Relaxed structures: P212121 KAs(001) on F-43m BP(110)

2 cells of KAs(001) on 6 of BP(110), with [100] along [1-10]; the film is strained by +2.4% and +0.0% in the plane and −0.5% along its normal. The learned potential PET-MAD placed the film on the substrate, for up to three pairs of terminations. DFT then relaxed up to 6 Å on each side of the interface, with the rest of the substrate held and the rest of the film rigid, and the same atoms of each slab alone.

The interface (32 As, 84 B, 32 K and 84 P atoms), relaxed in r2SCAN+rVV10:
232
Lattice="6.4021 0 0 0 13.5809 0 0 0 60.48" pbc="T T F"
P 0.001 1.087 7.474
P 3.201 1.087 7.474
P 0.001 5.614 7.474
P 3.201 5.614 7.474
P 0.001 10.141 7.474
P 3.201 10.141 7.474
B 1.602 2.029 7.944
B 4.803 2.029 7.944
B 1.602 6.556 7.944
B 4.803 6.556 7.944
B 1.602 11.083 7.944
B 4.803 11.083 7.944
B 0 0.004 9.192
B 3.201 0.004 9.192
P 1.601 3.427 9.215
P 4.802 3.427 9.215
B 0 4.531 9.192
B 3.201 4.531 9.192
P 1.601 7.954 9.215
P 4.802 7.954 9.215
B 0 9.058 9.192
B 3.201 9.058 9.192
P 1.601 12.481 9.215
P 4.802 12.481 9.215
P 0.001 1.128 10.812
P 3.202 1.128 10.812
B 1.602 2.262 10.825
B 4.803 2.262 10.825
P 0.001 5.655 10.812
P 3.202 5.655 10.812
B 1.602 6.789 10.825
B 4.803 6.789 10.825
P 0.001 10.182 10.812
P 3.202 10.182 10.812
B 1.602 11.316 10.825
B 4.803 11.316 10.825
B 0 0 12.419
B 3.201 0 12.419
P 1.601 3.395 12.419
P 4.802 3.395 12.419
B 0 4.527 12.419
B 3.201 4.527 12.419
P 1.601 7.922 12.419
P 4.802 7.922 12.419
B 0 9.054 12.419
B 3.201 9.054 12.419
P 1.601 12.449 12.419
P 4.802 12.449 12.419
P 0 1.132 14.019
P 3.201 1.132 14.019
B 1.601 2.264 14.019
B 4.802 2.264 14.019
P 0 5.659 14.019
P 3.201 5.659 14.019
B 1.601 6.79 14.019
B 4.802 6.79 14.019
P 0 10.186 14.019
P 3.201 10.186 14.019
B 1.601 11.317 14.019
B 4.802 11.317 14.019
B 0 0 15.62
B 3.201 0 15.62
P 1.601 3.395 15.62
P 4.802 3.395 15.62
B 0 4.527 15.62
B 3.201 4.527 15.62
P 1.601 7.922 15.62
P 4.802 7.922 15.62
B 0 9.054 15.62
B 3.201 9.054 15.62
P 1.601 12.449 15.62
P 4.802 12.449 15.62
P 0 1.132 17.22
P 3.201 1.132 17.22
B 1.601 2.264 17.22
B 4.802 2.264 17.22
P 0 5.659 17.22
P 3.201 5.659 17.22
B 1.601 6.79 17.22
B 4.802 6.79 17.22
P 0 10.186 17.22
P 3.201 10.186 17.22
B 1.601 11.317 17.22
B 4.802 11.317 17.22
B 0 0 18.821
B 3.201 0 18.821
P 1.601 3.395 18.821
P 4.802 3.395 18.821
B 0 4.527 18.821
B 3.201 4.527 18.821
P 1.601 7.922 18.821
P 4.802 7.922 18.821
B 0 9.054 18.821
B 3.201 9.054 18.821
P 1.601 12.449 18.821
P 4.802 12.449 18.821
P 0 1.132 20.421
P 3.201 1.132 20.421
B 1.601 2.264 20.421
B 4.802 2.264 20.421
P 0 5.659 20.421
P 3.201 5.659 20.421
B 1.601 6.79 20.421
B 4.802 6.79 20.421
P 0 10.186 20.421
P 3.201 10.186 20.421
B 1.601 11.317 20.421
B 4.802 11.317 20.421
B 0 0 22.022
B 3.201 0 22.022
P 1.601 3.395 22.022
P 4.802 3.395 22.022
B 0 4.527 22.022
B 3.201 4.527 22.022
P 1.601 7.922 22.022
P 4.802 7.922 22.022
B 0 9.054 22.022
B 3.201 9.054 22.022
P 1.601 12.449 22.022
P 4.802 12.449 22.022
P 3.2 1.136 23.621
P 6.401 1.136 23.624
B 1.599 2.266 23.63
B 4.801 2.266 23.631
P 3.2 5.658 23.621
P 6.401 5.658 23.622
B 1.599 6.79 23.624
B 4.801 6.79 23.624
P 3.2 10.189 23.62
P 6.401 10.189 23.62
B 1.599 11.321 23.627
B 4.801 11.321 23.627
B 6.399 0.001 25.22
P 1.599 3.389 25.249
B 3.2 4.519 25.217
B 6.401 4.521 25.22
P 1.597 7.919 25.233
P 4.799 7.917 25.233
B 3.198 9.048 25.211
B 6.398 9.047 25.209
P 1.595 12.451 25.238
P 4.799 12.451 25.24
B 3.198 13.579 25.214
P 4.801 3.389 25.25
P 3.204 1.132 26.846
P 3.201 5.671 26.828
P 6.399 5.668 26.834
B 1.598 6.781 26.833
B 4.8 6.785 26.835
P 3.196 10.204 26.823
P 6.389 10.197 26.826
B 1.591 11.307 26.833
B 4.793 11.318 26.841
P 6.4 1.138 26.853
B 1.6 2.251 26.859
B 4.802 2.256 26.864
B 3.208 4.284 28.109
B 6.399 4.279 28.119
B 3.192 8.802 28.083
B 6.381 8.797 28.093
B 3.212 13.281 28.087
B 6.396 13.32 28.13
P 1.586 7.882 28.546
P 1.608 3.361 28.586
P 4.798 3.356 28.599
P 4.786 7.868 28.561
P 1.595 12.372 28.568
P 4.808 12.37 28.6
K 2.691 0.801 30.922
K 3.036 6.468 31.013
K 0.491 10.459 31.233
K 0.218 3.744 31.626
As 5.913 0.562 32.207
As 6.13 7.156 32.178
As 4.389 8.774 32.887
As 4.316 2.119 33.314
As 1.145 13.038 33.67
As 1.298 6.325 33.859
K 4.288 11.861 34.01
K 4.528 5.234 34.483
As 2.842 8.113 34.675
As 2.666 1.091 34.796
K 6.092 8.553 35.635
K 5.968 1.247 35.913
K 1.756 4.733 36.647
K 1.756 11.524 36.647
As 4.96 4.519 37.795
As 4.96 11.309 37.795
K 3.238 1.649 38.177
K 3.238 8.44 38.177
As 0.079 2.825 38.754
As 0.079 9.615 38.754
As 3.291 5.327 39.473
As 3.291 12.117 39.473
K 0.036 6.507 40.051
K 0.036 13.298 40.051
As 1.758 3.64 40.431
As 1.758 10.43 40.431
K 4.955 3.42 41.586
K 4.955 10.21 41.586
K 2.785 0.02 42.389
K 2.785 6.811 42.389
As 5.983 0.225 43.545
As 5.983 7.015 43.545
K 1.298 3.109 43.924
K 1.298 9.899 43.924
As 4.456 1.925 44.496
As 4.456 8.716 44.496
As 1.261 6.222 45.226
As 1.261 13.012 45.226
K 4.506 5.04 45.799
K 4.506 11.83 45.799
As 2.779 1.129 46.179
As 2.779 7.919 46.179
K 5.986 1.331 47.333
K 5.986 8.122 47.333
K 1.764 4.742 48.145
K 1.764 11.533 48.145
As 4.939 4.566 49.291
As 4.939 11.357 49.291
K 3.252 1.675 49.699
K 3.252 8.465 49.699
As 0.078 2.849 50.203
As 0.078 9.64 50.203
As 3.316 5.373 51.013
As 3.316 12.163 51.013
K 0.206 6.516 51.44
K 0.206 13.307 51.44
As 1.713 3.652 51.892
As 1.713 10.442 51.892
K 4.859 3.362 52.981
K 4.859 10.153 52.981

The strained slab of P212121 KAs(001) alone (32 As and 32 K atoms), relaxed in r2SCAN+rVV10:
64
Lattice="6.4021 0 0 0 13.5809 0 0 0 35.84" pbc="T T F"
K 2.894 6.728 6.953
K 2.903 13.498 6.959
As 6.031 0.232 8.004
As 6.022 7.032 8.002
K 1.141 3.094 8.474
K 1.133 9.889 8.488
As 4.432 1.953 8.892
As 4.425 8.748 8.902
As 1.251 6.208 9.687
As 1.258 13.003 9.695
K 4.495 5.039 10.222
K 4.501 11.836 10.235
As 2.804 1.15 10.612
As 2.795 7.931 10.615
K 5.982 1.325 11.766
K 5.976 8.098 11.772
K 1.76 4.705 12.579
K 1.76 11.496 12.579
As 4.964 4.49 13.727
As 4.964 11.281 13.727
K 3.242 1.621 14.109
K 3.242 8.412 14.109
As 0.083 2.797 14.687
As 0.083 9.587 14.687
As 3.295 5.299 15.405
As 3.295 12.089 15.405
K 0.041 6.479 15.983
K 0.041 13.27 15.983
As 1.763 3.612 16.363
As 1.763 10.402 16.363
K 4.96 3.392 17.518
K 4.96 10.182 17.518
K 2.789 6.783 18.321
K 2.789 13.573 18.321
As 5.987 0.197 19.477
As 5.987 6.987 19.477
K 1.302 3.081 19.857
K 1.302 9.871 19.857
As 4.461 1.897 20.428
As 4.461 8.688 20.428
As 1.265 6.194 21.158
As 1.265 12.984 21.158
K 4.51 5.012 21.732
K 4.51 11.802 21.732
As 2.784 1.101 22.111
As 2.784 7.891 22.111
K 5.99 1.303 23.266
K 5.99 8.094 23.266
K 1.768 4.715 24.077
K 1.768 11.505 24.077
As 4.944 4.538 25.224
As 4.944 11.329 25.224
K 3.256 1.647 25.631
K 3.256 8.438 25.631
As 0.082 2.821 26.136
As 0.082 9.612 26.136
As 3.32 5.345 26.945
As 3.32 12.135 26.945
K 0.21 6.488 27.372
K 0.21 13.279 27.372
As 1.718 3.624 27.824
As 1.718 10.414 27.824
K 4.864 3.334 28.913
K 4.864 10.125 28.913
